Relaxed crystal structures

Bi2SbSe5 (P-3m1), relaxed in r2SCAN+rVV10:
{"group": "P-3m1", "cell": {"a": 3.962, "c": 16.401}, "sites": [["Bi", "2d", "1/3", "2/3", 0.3728], ["Sb", "1a", 0, 0, 0], ["Se", "1b", 0, 0, 0.5], ["Se", "2c", 0, 0, 0.2695], ["Se", "2d", "1/3", "2/3", 0.9013]]}

Bi2SbSe5 (C2/m), relaxed in r2SCAN+rVV10:
{"group": "C2/m", "cell": {"a": 19.536, "b": 4.125, "c": 12.202, "beta": 113.08}, "sites": [["Bi", "4i", 0.3948, 0.5, 0.2869], ["Bi", "4i", 0.3477, 0, 0.9672], ["Sb", "4i", 0.2822, 0.5, 0.6528], ["Se", "4i", 0.2214, 0.5, 0.8415], ["Se", "4i", 0.1722, 0, 0.5333], ["Se", "4i", 0.5068, 0, 0.4068], ["Se", "4i", 0.4467, 0.5, 0.0969], ["Se", "4i", 0.3864, 0, 0.7718]]}

Bi2SbSe5 (P2/m), relaxed in r2SCAN+rVV10:
{"group": "P2/m", "cell": {"a": 14.306, "b": 4.11, "c": 16.122, "beta": 100.06}, "sites": [["Bi", "2m", 0.0597, 0, 0.3774], ["Bi", "2n", 0.3109, 0.5, 0.3774], ["Bi", "2m", 0.5592, 0, 0.3768], ["Bi", "2n", 0.8086, 0.5, 0.3787], ["Sb", "2m", 0.1833, 0, 0.0881], ["Sb", "2n", 0.6904, 0.5, 0.0711], ["Se", "1f", 0, 0.5, 0.5], ["Se", "1h", 0.5, 0.5, 0.5], ["Se", "2m", 0.2504, 0, 0.4997], ["Se", "2n", 0.1246, 0.5, 0.2786], ["Se", "2m", 0.3742, 0, 0.2785], ["Se", "2n", 0.6233, 0.5, 0.2778], ["Se", "2m", 0.8734, 0, 0.2805], ["Se", "2n", 0.0381, 0.5, 0.0713], ["Se", "2m", 0.5463, 0, 0.0677], ["Se", "2n", 0.3296, 0.5, 0.0899], ["Se", "2m", 0.8334, 0, 0.072]]}

Bi2SbSe5 (C2/m), relaxed in r2SCAN+rVV10:
{"group": "C2/m", "cell": {"a": 15.188, "b": 4.063, "c": 16.153, "beta": 112.37}, "sites": [["Bi", "4i", 0.0228, 0.5, 0.1892], ["Bi", "4i", 0.7785, 0, 0.16], ["Sb", "4i", 0.8905, 0.5, 0.4161], ["Se", "4i", 0.0634, 0, 0.0717], ["Se", "4i", 0.8435, 0.5, 0.069], ["Se", "4i", 0.9601, 0, 0.2869], ["Se", "4i", 0.7316, 0.5, 0.2732], ["Se", "4i", 0.8418, 0, 0.4956]]}

Bi2SbSe5 (P2/c), relaxed in r2SCAN+rVV10:
{"group": "P2/c", "cell": {"a": 62.216, "b": 4.121, "c": 7.125, "beta": 93.11}, "sites": [["Se", "4g", 0.0098, 0.1769, 0.388], ["Se", "4g", 0.0534, 0.2681, 0.705], ["Sb", "4g", 0.0777, 0.2637, 0.0507], ["Se", "4g", 0.1073, 0.2625, 0.3964], ["Sb", "4g", 0.137, 0.2625, 0.7485], ["Se", "4g", 0.1612, 0.2575, 0.0896], ["Se", "4g", 0.206, 0.2486, 0.4416], ["Bi", "4g", 0.2312, 0.2501, 0.7872], ["Se", "4g", 0.2625, 0.2494, 0.1355], ["Bi", "4g", 0.2938, 0.2499, 0.484], ["Se", "4g", 0.319, 0.2498, 0.8294], ["Se", "4g", 0.3643, 0.25, 0.1846], ["Bi", "4g", 0.3895, 0.25, 0.53], ["Se", "4g", 0.4208, 0.25, 0.8785], ["Bi", "4g", 0.4521, 0.25, 0.2269], ["Se", "4g", 0.4774, 0.25, 0.5724]]}

Bi2SbSe5 (P2/m), relaxed in r2SCAN+rVV10:
{"group": "P2/m", "cell": {"a": 14.341, "b": 4.112, "c": 31.387, "beta": 93.04}, "sites": [["Sb", "2m", 0.2538, 0, 0.1287], ["Sb", "2n", 0.7615, 0.5, 0.1276], ["Sb", "2m", 0.9017, 0, 0.044], ["Sb", "2n", 0.4031, 0.5, 0.0486], ["Bi", "2m", 0.0587, 0, 0.2782], ["Bi", "2n", 0.3087, 0.5, 0.2786], ["Bi", "2m", 0.5582, 0, 0.2781], ["Bi", "2n", 0.8066, 0.5, 0.2797], ["Bi", "2m", 0.9051, 0, 0.4023], ["Bi", "2n", 0.1552, 0.5, 0.4023], ["Bi", "2m", 0.405, 0, 0.4022], ["Bi", "2n", 0.6545, 0.5, 0.4028], ["Se", "2n", 0.1112, 0.5, 0.1206], ["Se", "2m", 0.6177, 0, 0.1234], ["Se", "2n", 0.398, 0.5, 0.1305], ["Se", "2m", 0.9033, 0, 0.1259], ["Se", "2n", 0.0463, 0.5, 0.05], ["Se", "2m", 0.5467, 0, 0.054], ["Se", "2n", 0.7613, 0.5, 0.0459], ["Se", "2m", 0.2621, 0, 0.0474], ["Se", "2n", 0.1376, 0.5, 0.228], ["Se", "2m", 0.3867, 0, 0.2287], ["Se", "2n", 0.6361, 0.5, 0.2282], ["Se", "2m", 0.8842, 0, 0.23], ["Se", "2n", 0.9826, 0.5, 0.3399], ["Se", "2m", 0.2314, 0, 0.3403], ["Se", "2n", 0.4821, 0.5, 0.3404], ["Se", "2m", 0.7307, 0, 0.3412], ["Se", "2n", 0.8278, 0.5, 0.4521], ["Se", "2m", 0.0772, 0, 0.452], ["Se", "2n", 0.3271, 0.5, 0.452], ["Se", "2m", 0.5765, 0, 0.4525]]}

Bi2Se3 (Pnma), no spin, relaxed in r2SCAN+rVV10:
{"group": "Pnma", "cell": {"a": 11.963, "b": 4.12, "c": 11.541}, "sites": [["Bi", "4c", 0.5147, 0.25, 0.171], ["Bi", "4c", 0.6551, 0.75, 0.4615], ["Se", "4c", 0.6255, 0.75, 0.0531], ["Se", "4c", 0.7161, 0.25, 0.3027], ["Se", "4c", 0.4466, 0.75, 0.367]]}

Bi2SbSe5 (C2/m), relaxed in r2SCAN+rVV10:
{"group": "C2/m", "cell": {"a": 20.466, "b": 4.141, "c": 12.461, "beta": 118.46}, "sites": [["Sb", "4i", 0.3905, 0.5, 0.2928], ["Bi", "4i", 0.3438, 0, 0.9781], ["Bi", "4i", 0.2829, 0.5, 0.656], ["Se", "4i", 0.2213, 0.5, 0.8377], ["Se", "4i", 0.1693, 0, 0.5232], ["Se", "4i", 0.4995, 0, 0.4043], ["Se", "4i", 0.4423, 0.5, 0.1306], ["Se", "4i", 0.3904, 0, 0.8072]]}

Bi4Sb2Se9 (P-3m1), no spin, relaxed in r2SCAN+rVV10:
{"group": "P-3m1", "cell": {"a": 4.106, "c": 29.173}, "sites": [["Se", "1a", 0, 0, 0], ["Sb", "2d", "1/3", "2/3", 0.0633], ["Se", "2d", "2/3", "1/3", 0.1151], ["Se", "2c", 0, 0, 0.2103], ["Bi", "2d", "1/3", "2/3", 0.2643], ["Se", "2d", "2/3", "1/3", 0.3311], ["Bi", "2c", 0, 0, 0.3979], ["Se", "2d", "1/3", "2/3", 0.4518]]}

Bi2SbSe5 (C2/m), relaxed in r2SCAN+rVV10:
{"group": "C2/m", "cell": {"a": 18.268, "b": 4.12, "c": 13.314, "beta": 106.67}, "sites": [["Bi", "4i", 0.1696, 0, 0.3768], ["Bi", "4i", 0.1665, 0, 0.7131], ["Sb", "4i", 0.4753, 0, 0.1654], ["Se", "4i", 0.0024, 0, 0.6783], ["Se", "4i", 0.0636, 0, 0.9931], ["Se", "4i", 0.3249, 0, 0.1332], ["Se", "4i", 0.3343, 0, 0.4539], ["Se", "4i", 0.3307, 0, 0.7712]]}

Bi2SbSe5 (C2/m), relaxed in r2SCAN:
{"group": "C2/m", "cell": {"a": 18.411, "b": 4.138, "c": 13.854, "beta": 104.18}, "sites": [["Bi", "4i", 0.1742, 0, 0.3803], ["Bi", "4i", 0.1567, 0, 0.7016], ["Sb", "4i", 0.4819, 0, 0.1635], ["Se", "4i", -0.0051, 0, 0.689], ["Se", "4i", 0.0614, 0, 0.9869], ["Se", "4i", 0.336, 0, 0.1518], ["Se", "4i", 0.335, 0, 0.4566], ["Se", "4i", 0.3175, 0, 0.7581]]}
